Relaxed structures: V2NbMoTe8

In V2NbMoTe8, one V atom in 4 (site 1 of 2) was replaced by Mn, Sn or Hf. All runs used one cell of 24 atoms, in which the atoms and the lattice relaxed.

V2NbMoTe8 (Pmm2), spin-polarized, relaxed in r2SCAN+rVV10:
{"group": "Pmm2", "cell": {"a": 3.629, "b": 13.78, "c": 6.278}, "sites": [["Mo", "1c", 0.5, 0, 0.5147], ["Nb", "1a", 0, 0, 0.9936], ["Te", "2g", 0, 0.1269, 0.3418], ["Te", "2g", 0, 0.3752, 0.0041], ["Te", "2h", 0.5, 0.1342, 0.8341], ["Te", "2h", 0.5, 0.3751, 0.5037], ["V", "1b", 0, 0.5, 0.3374], ["V", "1d", 0.5, 0.5, 0.8372]]}

Mn substituting for V (site 1 of 2) in V2NbMoTe8 (Pmm2), 1 in 4, spin-polarized, relaxed in r2SCAN+rVV10:
{"group": "Amm2", "cell": {"a": 13.587, "b": 7.32, "c": 12.657}, "sites": [["Mn", "2b", 0.5, 0, 0.8304], ["Mo", "4d", 0, 0.2498, 0.7432], ["Nb", "2a", 0, 0, 0.0034], ["Nb", "2a", 0, 0, 0.5043], ["Te", "4c", 0.1275, 0, 0.3298], ["Te", "4c", 0.1276, 0, 0.8297], ["Te", "4c", 0.3744, 0, 0.4972], ["Te", "4c", 0.3756, 0, 0.9975], ["Te", "8f", 0.1351, 0.2496, 0.0837], ["Te", "8f", 0.3752, 0.2494, 0.2473], ["V", "2b", 0.5, 0, 0.3307], ["V", "4e", 0.5, 0.2494, 0.5807]]}

Mn substituting for V (site 1 of 2) in V2NbMoTe8 (Pmm2), 1 in 4, spin-polarized, relaxed in rVV10 (doubtful):
{"group": "Amm2", "cell": {"a": 13.72, "b": 7.357, "c": 12.719}, "sites": [["Mn", "2b", 0.5, 0, 0.8311], ["Mo", "4d", 0, 0.2498, 0.7426], ["Nb", "2a", 0, 0, 0.0041], ["Nb", "2a", 0, 0, 0.5039], ["Te", "4c", 0.1294, 0, 0.8299], ["Te", "4c", 0.1295, 0, 0.3297], ["Te", "4c", 0.3723, 0, 0.4975], ["Te", "4c", 0.3765, 0, 0.9967], ["Te", "8f", 0.1372, 0.2497, 0.0831], ["Te", "8f", 0.3766, 0.2486, 0.7482], ["V", "2b", 0.5, 0, 0.3338], ["V", "4e", 0.5, 0.2457, 0.5794]]}

Sn substituting for V (site 1 of 2) in V2NbMoTe8 (Pmm2), 1 in 4, spin-polarized, relaxed in r2SCAN+rVV10:
{"group": "Amm2", "cell": {"a": 14.004, "b": 7.348, "c": 12.702}, "sites": [["Mo", "4d", 0, 0.2499, 0.7423], ["Nb", "2a", 0, 0, 0.0027], ["Nb", "2a", 0, 0, 0.5028], ["Sn", "2b", 0.5, 0, 0.8313], ["Te", "4c", 0.1239, 0, 0.3288], ["Te", "4c", 0.1243, 0, 0.8286], ["Te", "4c", 0.3691, 0, 0.0131], ["Te", "4c", 0.379, 0, 0.4985], ["Te", "8f", 0.1309, 0.2496, 0.5825], ["Te", "8f", 0.3687, 0.2273, 0.2412], ["V", "2b", 0.5, 0, 0.33], ["V", "4e", 0.5, 0.2476, 0.0828]]}

Sn substituting for V (site 1 of 2) in V2NbMoTe8 (Pmm2), 1 in 4, spin-polarized, relaxed in rVV10:
{"group": "Amm2", "cell": {"a": 13.854, "b": 7.479, "c": 12.938}, "sites": [["Mo", "4d", 0, 0.2485, 0.7449], ["Nb", "2a", 0, 0, 0.5018], ["Nb", "2a", 0, 0, 0.9996], ["Sn", "2b", 0.5, 0, 0.8299], ["Te", "4c", 0.1269, 0, 0.3295], ["Te", "4c", 0.1288, 0, 0.8289], ["Te", "4c", 0.3668, 0, 0.0132], ["Te", "4c", 0.3769, 0, 0.4985], ["Te", "8f", 0.1323, 0.2496, 0.5826], ["Te", "8f", 0.3658, 0.2248, 0.2406], ["V", "2b", 0.5, 0, 0.3298], ["V", "4e", 0.5, 0.247, 0.0829]]}

Hf substituting for V (site 1 of 2) in V2NbMoTe8 (Pmm2), 1 in 4, spin-polarized, relaxed in r2SCAN+rVV10:
{"group": "Amm2", "cell": {"a": 13.719, "b": 7.342, "c": 12.704}, "sites": [["Hf", "2b", 0.5, 0, 0.8319], ["Mo", "4d", 0, 0.2498, 0.7418], ["Nb", "2a", 0, 0, 0.0027], ["Nb", "2a", 0, 0, 0.5029], ["Te", "4c", 0.1261, 0, 0.3285], ["Te", "4c", 0.1264, 0, 0.8283], ["Te", "4c", 0.3702, 0, 0.0043], ["Te", "4c", 0.3784, 0, 0.4986], ["Te", "8f", 0.1337, 0.2497, 0.5822], ["Te", "8f", 0.3701, 0.2414, 0.246], ["V", "2b", 0.5, 0, 0.3289], ["V", "4e", 0.5, 0.2456, 0.0836]]}

Hf substituting for V (site 1 of 2) in V2NbMoTe8 (Pmm2), 1 in 4, spin-polarized, relaxed in rVV10:
{"group": "Amm2", "cell": {"a": 13.81, "b": 7.436, "c": 12.861}, "sites": [["Hf", "2b", 0.5, 0, 0.8319], ["Mo", "4d", 0, 0.2498, 0.7421], ["Nb", "2a", 0, 0, 0.0022], ["Nb", "2a", 0, 0, 0.5029], ["Te", "4c", 0.1275, 0, 0.329], ["Te", "4c", 0.128, 0, 0.8286], ["Te", "4c", 0.3694, 0, 0.0044], ["Te", "4c", 0.3776, 0, 0.4986], ["Te", "8f", 0.1347, 0.2498, 0.5819], ["Te", "8f", 0.3693, 0.2411, 0.2459], ["V", "2b", 0.5, 0, 0.3288], ["V", "4e", 0.5, 0.2454, 0.0835]]}
